Relaxed structures from a DFT study of an N vacancy near the interface of amorphous Al2O3 on amorphous Si3N4

They can include metastable forms and reference structures, such as a clean host or a free molecule. Learned potentials proposed many of the starting structures, and made any amorphous part.

A periodic cell (Al104N143O156Si108, charge +3), relaxed in HSE06:
511
Lattice="11 11 0 -11 11 0 0 0 22.616" pbc="T T T"
Al -2.314 16.563 0.015
N -6.337 15.628 0.135
O 0.167 4.742 0.203
Si 0.914 6.21 0.195
N 6.693 13.688 0.231
O 0.066 15.691 0.246
Si 0.87 17.149 0.167
N -0.001 10.305 0.322
Si -5.207 12.067 0.255
Si 5.95 12.142 0.256
N 4.556 15.814 0.268
N -0.237 1.908 0.397
O -2.741 14.824 0.445
N 0.125 21.194 0.441
Al 1.978 9.904 0.54
N -0.302 12.993 0.482
O 0.053 18.498 0.522
O 0.081 7.559 0.553
Si -4.558 15.258 0.642
N 2.33 3.233 0.73
Si -0.863 8.892 0.715
Si -0.858 19.836 0.729
Al -9.004 9.853 0.763
N 2.324 14.2 0.787
Si 6.04 15.198 0.76
Al -2.193 2.377 0.956
O -2.473 11.643 1.028
Si 3.221 12.722 1.046
N 2.302 6.005 1.127
O 8.677 11.556 1.102
Si -7.892 12.743 1.133
N 1.995 11.593 1.158
N 2.213 16.992 1.177
Si 3.252 4.592 1.263
Si 3.355 7.338 1.337
N 6.92 9.155 1.336
N -9.034 11.579 1.316
Al -2 13.376 1.288
Si 3.186 15.591 1.288
N -4.125 9.168 1.388
Si 0.36 11.633 1.448
Si 3.314 18.285 1.411
Si 0.285 0.623 1.511
N -2.196 6.049 1.634
N -4.957 11.613 1.82
N 6.163 11.605 1.833
N -2.125 17.072 1.768
N 2.513 8.724 1.87
N -8.501 8.652 2.028
Si -3.513 10.714 1.991
Si 7.568 10.683 1.984
N -1.527 9.025 2.242
N -4.536 4.672 2.331
N 4.761 6.96 2.254
N -4.473 15.606 2.309
N -1.463 19.975 2.289
N -6.294 6.982 2.389
Si -5.135 8.327 2.537
Si 5.872 8.357 2.462
N 4.045 12.836 2.537
N -6.963 12.875 2.536
Si -2.317 7.485 2.617
N -2.138 3.177 2.668
Si -2.82 4.756 2.654
Si -2.748 15.724 2.713
Si -2.336 18.513 2.686
N 3.763 4.477 2.927
N -2.043 14.151 2.893
N 4.808 9.588 3.041
Si 4.948 11.39 3.021
N 3.712 15.456 2.964
Si 5.199 5.442 3.128
N -6.152 9.57 3.134
N -0.052 11.323 3.08
Si -6.171 11.379 3.107
N -0.035 0.301 3.152
Si 5.123 16.439 3.171
N -3.883 7.466 3.326
N 7.071 7.513 3.333
Si 3.156 9.324 3.38
Si -7.795 9.253 3.471
Si 9.733 10.118 3.619
Si -1.293 10.158 3.574
N -2.894 10.842 3.61
N 8.13 10.774 3.638
Si 3.376 13.915 3.719
Si -7.598 13.955 3.721
N 1.715 2.515 3.949
N -8.077 10.952 3.888
N 2.799 10.955 3.857
N -1.449 7.236 4.014
N 1.676 13.53 3.974
N 0.383 4.932 4.101
Si -9.623 11.84 4.052
Si 1.313 11.862 4.064
N 0.36 15.982 4.208
N -1.642 18.226 4.172
Si -2.123 3.116 4.428
N -2.55 4.996 4.428
N -5.369 11.747 4.548
N 5.625 11.688 4.541
N -2.559 15.977 4.522
Si -2.109 14.151 4.601
Si -0.815 5.838 4.677
Si -3.755 6.429 4.708
Si -3.707 17.485 4.712
N -5.289 5.64 4.786
N -5.263 16.661 4.756
Si -0.866 16.86 4.777
Si 0.725 3.577 4.961
Si 7.24 11.444 4.967
Si -3.764 11.468 4.989
Si 0.724 14.604 5.021
N -8.229 8.791 5.115
N 2.758 8.793 5.054
N -0.972 9.538 5.147
N -0.927 20.502 5.18
N 7.69 13.202 5.269
N -6.953 13.805 5.339
N 4.039 13.783 5.338
N -3.303 13.197 5.353
N -0.75 2.804 5.478
Si -1.647 7.99 5.563
Si -8.232 10.484 5.603
Si 2.709 10.486 5.557
N -0.731 13.826 5.598
N -9.784 11.227 5.663
N 1.155 11.244 5.673
Si -1.708 19.03 5.726
Si -6.084 12.41 5.913
Si 4.9 12.375 5.885
N -3.345 7.494 5.967
N -3.414 18.492 6.044
N -0.726 6.703 6.193
N -3.776 10.324 6.336
N 7.238 10.323 6.337
N -0.755 17.724 6.28
Si 5.224 5.543 6.39
Si 2.958 7.838 6.442
Si -0.129 10.432 6.366
Si 5.213 16.526 6.42
Si -0.079 21.422 6.356
N 1.514 3.732 6.49
N 1.532 14.722 6.54
Si 2.962 18.82 6.486
N -7.153 11.287 6.62
N 3.801 11.279 6.591
Si 3.183 3.458 6.686
N -6.357 7.236 6.712
N 4.637 7.254 6.697
Si 3.196 14.433 6.702
Si 7.184 13.901 6.795
Si -3.816 13.909 6.86
N 3.804 4.974 7.025
N 9.781 11.514 7.037
Si -3.8 8.675 7.077
Si 7.155 8.699 7.107
N -1.251 11.517 7.079
N 3.808 15.95 7.06
Si -0.949 2.181 7.156
N 1.853 6.741 7.213
N -4.948 12.645 7.208
N 6.058 12.63 7.16
Si -0.947 13.176 7.241
N 6.294 15.377 7.246
N 1.864 17.721 7.242
N -4.711 15.391 7.264
Si 8.407 10.699 7.528
Si 0.176 6.518 7.564
N 8.825 8.982 7.624
N 0.445 9.422 7.618
Si -2.633 10.706 7.561
Si 0.192 17.508 7.609
N 0.468 20.419 7.625
N -2.208 9.01 7.671
N -2.371 2.877 7.802
N -7.796 8.983 7.826
N 3.183 8.99 7.802
N -2.375 13.877 7.87
Si 0.889 3.934 8.112
N -7.496 13.534 8.11
N 3.52 13.515 8.13
Si 2.948 5.849 8.222
Si -6.428 7.997 8.236
Si 4.552 8.012 8.219
Si -7.462 11.842 8.216
Si 3.529 11.82 8.202
Si 0.902 14.923 8.159
Si 2.955 16.825 8.254
N 0.265 2.392 8.45
N -0.301 5.074 8.442
N 0.272 13.385 8.515
N -0.286 16.069 8.487
N -4.802 8.427 8.554
N 6.168 8.464 8.571
Si -0.837 8.862 8.623
Si 1.826 9.647 8.622
Si -9.155 9.652 8.63
Si -0.814 19.85 8.624
N -8.948 11.324 8.795
N 2.052 11.315 8.82
Si -4.737 12.119 8.846
Si 6.275 12.101 8.8
N 2.158 4.607 9.045
N -0.332 7.362 8.967
N 7.636 11.034 9.027
Si -4.966 15.08 9.036
Si 6.038 15.058 9.021
N -0.285 18.368 9.01
N -3.388 11.05 9.069
N 2.173 15.59 9.093
N 4.78 11.458 9.349
N 3.826 6.902 9.375
N -6.235 11.485 9.382
N 3.836 17.884 9.388
Si -2.708 3.246 9.459
N 6.708 13.542 9.545
Si -2.723 14.249 9.516
Si 3.263 3.437 9.579
N -3.499 4.81 9.571
N -4.314 13.562 9.591
Si 3.283 14.412 9.603
N -3.501 15.819 9.601
Si 1.187 1.54 9.651
Si 1.201 12.525 9.703
Si -0.415 6.016 9.933
N -1.083 9.785 9.986
N -6.341 15.326 9.992
N 4.682 15.303 10.011
Si -0.407 17.019 9.971
N -1.08 20.782 9.974
Si -4.802 8.438 10.293
Si 6.183 8.457 10.305
N 1.607 9.146 10.26
N 1.623 20.161 10.266
Si 8.392 10.334 10.431
Si -2.614 10.324 10.452
N 2.338 2.445 10.604
N 2.365 13.427 10.642
Al -7.925 8.116 10.695
Al 3.069 8.121 10.694
N -1.651 3.075 10.799
O -4.701 6.752 10.846
O 6.301 6.769 10.849
N -6.295 9.1 10.841
N -1.661 14.064 10.847
N 0.279 0.843 10.95
Si -3.346 5.738 10.893
O -1.777 6.129 10.929
N 4.695 9.114 10.874
Si -6.413 10.838 10.941
Si 4.588 10.86 10.928
Si -3.333 16.757 10.912
O -1.78 17.187 10.932
Si 0.311 21.056 10.949
Al 4.575 5.823 11.025
O 0.72 5.905 11.047
Si 0.304 10.039 10.967
N 0.28 11.83 10.997
Al 4.565 16.805 11.044
O 0.713 16.867 11.093
N -3.531 9.05 11.22
N 7.47 9.069 11.207
Si -1.152 1.608 11.545
Si -1.159 12.595 11.588
N -2.335 11.414 11.705
N 8.665 11.44 11.665
O 3.441 6.905 11.941
O -7.733 11.09 11.95
O 3.431 17.904 11.947
O 3.278 11.1 11.966
N -5.321 11.415 12.128
N 5.687 11.448 12.098
Al -8.373 12.746 12.279
Al 2.641 12.757 12.334
Al -1.782 4.046 12.369
O -3.36 4.986 12.437
O -0.002 9.578 12.446
Al -1.778 15.014 12.428
O 0.018 20.633 12.439
O -3.332 15.996 12.45
Al 0.913 5.793 12.746
O 4.97 5.161 12.784
O 4.94 16.163 12.816
Al 0.918 16.778 12.791
Al -3.656 11.295 12.909
Al 7.352 11.293 12.871
Al -3.737 8.468 12.996
Al 7.281 8.465 12.98
O -7.02 13.75 13.012
O 3.977 13.76 13.111
O -1.159 2.348 13.165
O -1.205 13.33 13.21
O 1.944 4.413 13.302
O -0.47 4.731 13.252
Al 4.692 10.252 13.344
O -0.462 15.706 13.303
Al -6.316 10.249 13.383
Al -5.667 12.751 13.402
Al 5.362 12.763 13.404
O 1.958 15.427 13.396
O -4.869 7.241 13.492
O 6.153 7.237 13.496
Al -6.731 7.256 13.49
Al 4.29 7.268 13.477
O 1.411 1.688 13.691
O 1.117 7.165 13.713
Al -1.099 9.735 13.704
O 1.404 12.704 13.726
O 1.097 18.181 13.716
Al -1.081 20.706 13.697
Al 3.65 4.392 13.83
Al -4.537 5.491 13.815
O -2.156 8.277 13.824
Al -4.508 16.488 13.819
O -2.132 19.25 13.791
Al 0.564 3.337 13.858
O -7.096 8.864 13.934
O 3.925 8.87 13.936
O -4.418 9.849 13.939
O 6.607 9.853 13.896
O -3.943 12.773 13.943
O 7.095 12.782 13.894
Al 0.59 14.355 13.957
Al 3.659 15.394 13.953
O 8.735 10.897 14.241
O -2.293 10.905 14.277
O -6.516 11.597 14.499
O 4.545 11.585 14.477
O 3.778 6.149 14.749
Al -2.225 12.71 14.844
Al 8.776 12.709 14.801
O 3.786 17.157 14.795
O 0.223 9.85 14.917
O 0.221 20.821 14.92
Al 0.85 8.187 15.001
Al -10.051 11.505 15.004
Al 0.967 11.523 15.045
Al 0.832 19.154 15.041
O -3.174 5.983 15.112
O -5.001 15.276 15.138
O -3.14 16.951 15.115
O 5.923 15.277 15.17
Al -2.202 7.426 15.41
Al -2.194 18.403 15.386
O -2.305 3.421 15.476
O 3.408 3.638 15.506
Al 7.457 10.237 15.55
Al -3.583 10.269 15.578
O -2.271 14.379 15.594
O -0.522 1.26 15.687
O 0.513 3.599 15.653
O -0.548 12.252 15.698
O 0.509 14.545 15.744
O 3.357 14.659 15.687
O -0.489 7.364 15.967
O 2.366 11.078 16
O -0.503 18.322 15.991
O -8.728 11.104 16.079
Al -3.579 4.576 16.19
Al 3.106 6.745 16.224
O 2.158 8.236 16.186
Al 4.253 11.243 16.166
Al -6.846 11.276 16.194
Al -3.532 15.559 16.226
O 2.157 19.243 16.201
O 8.104 8.744 16.323
Al 3.074 17.737 16.262
O -2.882 8.802 16.374
O 8.144 11.86 16.404
Al -6.042 14.468 16.39
Al 2.014 3.871 16.53
O 6.032 10.627 16.52
O -2.883 11.832 16.463
Al 4.921 14.441 16.509
Al -0.981 3.565 16.599
O -5.023 10.677 16.554
O 1.735 16.652 16.647
O 1.792 5.629 16.702
Al 1.944 14.901 16.714
Al -0.953 14.484 16.759
O 4.894 12.732 16.884
O -6.224 12.778 16.913
Al 0.171 6.258 17.177
Al -8.761 9.69 17.239
Al 2.326 9.713 17.194
Al 0.124 17.223 17.225
Al -1.094 11.759 17.333
Al 9.875 11.764 17.319
Al -4.453 12.33 17.274
Al 6.631 12.316 17.295
O -1.238 5.172 17.354
O -4.277 14.153 17.362
O 6.808 14.191 17.376
O -1.239 16.097 17.459
O -4.247 5.666 17.591
O 4.195 6.872 17.605
O -7.117 10.1 17.566
O 3.956 10.111 17.566
O -4.155 16.6 17.645
O 4.132 17.807 17.678
O -1.37 2.47 17.939
O -6.51 15.296 17.884
O 1.936 3.05 18.085
O 9.511 10.144 18.051
O 0.621 11.677 18.078
O -1.414 13.365 18.096
O 4.503 15.089 18.123
Al 5.881 6.922 18.202
Al 8.213 8.869 18.222
Al -2.799 8.967 18.227
O -1.457 10.246 18.225
O 0.427 0.707 18.34
Al -5.174 6.975 18.265
O 6.395 8.55 18.284
O 1.428 14.364 18.337
O -4.639 8.629 18.363
Al -5.656 10.108 18.528
Al 5.494 10.081 18.452
O 1.411 9.203 18.576
O 1.281 20.198 18.593
O 6.753 11.378 18.822
Al -4.801 15.246 18.831
Al 6.267 15.308 18.764
O 0.764 17.342 18.849
O 0.617 6.467 18.858
O -2.115 7.463 18.864
O -4.431 11.513 18.895
O -2.085 18.329 18.854
Al -7.434 14.275 19.023
Al 3.666 6.17 19.188
Al 0.134 10.261 19.189
Al -1.786 5.753 19.317
Al 3.619 17.171 19.304
Al -0.097 21.197 19.273
Al 1.44 1.748 19.365
Al 1.308 12.843 19.37
Al -1.926 16.579 19.365
Al -1.813 3.128 19.485
O -3.091 4.457 19.598
O -3.167 15.185 19.605
O -0.639 4.412 19.72
O -7.797 12.648 19.678
Al -1.869 13.976 19.694
Al 3.95 14.303 19.682
O 2.769 4.794 19.753
O 5.357 6.078 19.816
Al 1.268 7.828 19.834
O 3.106 12.682 19.806
O -5.666 6.122 19.854
O 3.084 7.665 19.923
O -0.738 15.315 19.901
Al 1.228 18.745 19.859
O -5.86 14.315 20.022
Al 1.035 15.743 19.958
O 2.901 15.736 19.982
O 3.043 18.68 20.015
Al 1.007 4.933 20.09
O 8.008 9.387 20.12
O -6.497 10.123 20.117
O 4.674 10.142 20.064
O -2.947 9.553 20.173
O 5.665 14.367 20.204
Al -3.442 11.242 20.314
Al 7.908 11.258 20.272
O 8.123 13.066 20.348
O -0.15 8.828 20.365
O 9.775 11.214 20.443
O 0.453 11.563 20.445
O -0.174 19.707 20.403
Al -1.766 8.154 20.592
Al -1.806 19.056 20.603
O -9.636 11.451 20.709
O -2.108 12.411 20.676
O 1.069 3.144 20.89
Al -7.733 11.274 20.901
Al 3.695 11.352 20.921
Al 4.113 8.697 21.031
O 1.071 14.09 20.962
O -1.833 6.416 21.057
O -1.91 17.319 21.086
O 1.154 6.383 21.199
Al -6.896 8.664 21.157
Al 7.243 14.396 21.205
O 1.116 17.245 21.178
O -5.072 8.059 21.449
O 5.902 8.143 21.384
O 2.829 9.868 21.624
Al -0.102 0.467 21.704
Al -0.692 11.712 21.743
Al -6.321 14.104 21.672
Al -5.678 6.295 21.839
Al 5.385 6.425 21.773
O -4.394 11.027 21.819
O 6.803 11.075 21.791
O -8.028 9.794 21.948
Al 7.097 9.237 22.119
O -2.163 3.736 22.25
O -4.14 5.258 22.193
Al -3.94 9.15 22.213
O -2.135 8.7 22.289
N -6.853 12.368 22.319
O -4.132 16.603 22.32
O -2.115 19.668 22.296
O 3.914 7.456 22.386
N 4.309 12.203 22.413
Si 0.8 3.234 22.544
Al -2.271 5.481 22.5
O -7.069 7.426 22.486
O -4.737 13.653 22.529
Si 0.833 14.242 22.588
